Relaxed structures: Mo0.5W0.5S2 on PbFI

In the stack, the two sheets are strained by up to about 3% to share a cell.

The stack (F24I24Mo12Pb24S48W12), relaxed in r2SCAN+rVV10:
144
Lattice="12.6094 0 0 3.6703 16.6039 0 0 0 26.8371" pbc="T T F"
I 4.136 2.075 7
I 8.34 2.076 7
I 12.543 2.076 7
I 4.004 6.226 7
I 8.207 6.226 7
I 12.409 6.226 7
I 3.87 10.377 7
I 8.073 10.378 7
I 12.276 10.377 7
I 3.737 14.528 7
I 7.94 14.528 7
I 12.143 14.528 7
Pb 2.101 0 8.612
Pb 6.305 0 8.611
Pb 10.508 0 8.612
Pb 1.969 4.151 8.612
Pb 6.171 4.151 8.612
Pb 10.375 4.151 8.611
Pb 1.835 8.302 8.611
Pb 6.038 8.302 8.612
Pb 10.241 8.302 8.611
Pb 5.905 12.453 8.611
Pb 10.108 12.453 8.612
Pb 14.311 12.453 8.612
F 0 0 10.061
F 4.204 0 10.061
F 8.405 -0.001 10.06
F 2.036 2.075 10.064
F 6.237 2.076 10.064
F 10.441 2.075 10.064
F 4.07 4.151 10.061
F 8.274 4.152 10.06
F 12.475 4.151 10.06
F 1.902 6.226 10.065
F 6.104 6.227 10.065
F 10.309 6.227 10.065
F 3.936 8.301 10.06
F 8.14 8.302 10.061
F 12.344 8.302 10.061
F 5.971 10.377 10.064
F 10.176 10.377 10.064
F 14.377 10.378 10.064
F 3.804 12.454 10.06
F 8.005 12.453 10.06
F 12.21 12.453 10.061
F 5.839 14.529 10.064
F 10.042 14.528 10.065
F 14.244 14.529 10.065
Pb 4.136 2.075 11.513
Pb 8.34 2.075 11.514
Pb 12.543 2.076 11.513
Pb 4.003 6.228 11.513
Pb 8.206 6.225 11.513
Pb 12.41 6.227 11.513
Pb 3.87 10.377 11.514
Pb 8.074 10.378 11.513
Pb 12.276 10.377 11.513
Pb 3.737 14.527 11.513
Pb 7.94 14.529 11.513
Pb 12.143 14.529 11.513
I 2.103 0.005 13.118
I 6.307 0.001 13.125
I 10.504 0.003 13.122
I 1.968 4.146 13.117
I 6.175 4.149 13.123
I 10.372 4.149 13.125
I 1.837 8.303 13.125
I 6.035 8.305 13.122
I 10.243 8.307 13.118
I 10.108 12.448 13.116
I 5.902 12.451 13.124
I 14.315 12.451 13.123
S 3.524 2.016 16.714
S 6.676 2.016 16.716
S 9.828 2.016 16.716
S 12.98 2.016 16.712
S 2.033 4.783 16.727
S 5.18 4.78 16.722
S 8.337 4.779 16.714
S 11.493 4.78 16.721
S 3.698 7.549 16.715
S 6.851 7.546 16.723
S 10 7.545 16.728
S 13.149 7.547 16.718
S 5.356 10.312 16.714
S 8.509 10.312 16.71
S 11.662 10.313 16.712
S 14.815 10.312 16.714
S 3.87 13.086 16.716
S 7.026 13.087 16.723
S 10.175 13.089 16.73
S 13.322 13.087 16.724
S 5.528 15.842 16.726
S 8.678 15.844 16.716
S 11.836 15.846 16.713
S 14.989 15.843 16.721
Mo 0.304 0.167 18.278
Mo 3.456 0.167 18.278
Mo 6.608 0.167 18.275
Mo 9.761 0.167 18.276
W 1.966 2.947 18.275
W 5.119 2.947 18.276
W 8.271 2.947 18.275
W 11.423 2.947 18.275
Mo 3.628 5.703 18.281
Mo 6.781 5.701 18.279
Mo 9.933 5.701 18.28
Mo 13.085 5.702 18.282
W 2.138 8.481 18.274
W 5.291 8.481 18.276
W 8.443 8.481 18.278
W 11.595 8.481 18.278
Mo 3.801 11.236 18.276
Mo 6.954 11.236 18.276
Mo 10.106 11.236 18.276
Mo 13.259 11.236 18.276
W 5.464 14.015 18.28
W 8.616 14.018 18.282
W 11.768 14.018 18.282
W 14.921 14.016 18.278
S 3.524 2.017 19.834
S 6.678 2.017 19.834
S 9.829 2.017 19.834
S 12.982 2.017 19.833
S 2.031 4.777 19.839
S 5.184 4.778 19.839
S 8.335 4.777 19.836
S 11.488 4.778 19.839
S 3.697 7.553 19.835
S 6.85 7.551 19.836
S 10.001 7.551 19.837
S 13.155 7.552 19.836
S 5.358 10.312 19.836
S 8.511 10.313 19.835
S 11.663 10.313 19.836
S 14.816 10.312 19.836
S 3.868 13.085 19.835
S 7.021 13.085 19.837
S 10.173 13.084 19.838
S 13.326 13.085 19.837
S 5.53 15.848 19.839
S 8.684 15.849 19.838
S 11.835 15.849 19.837
S 14.988 15.848 19.838
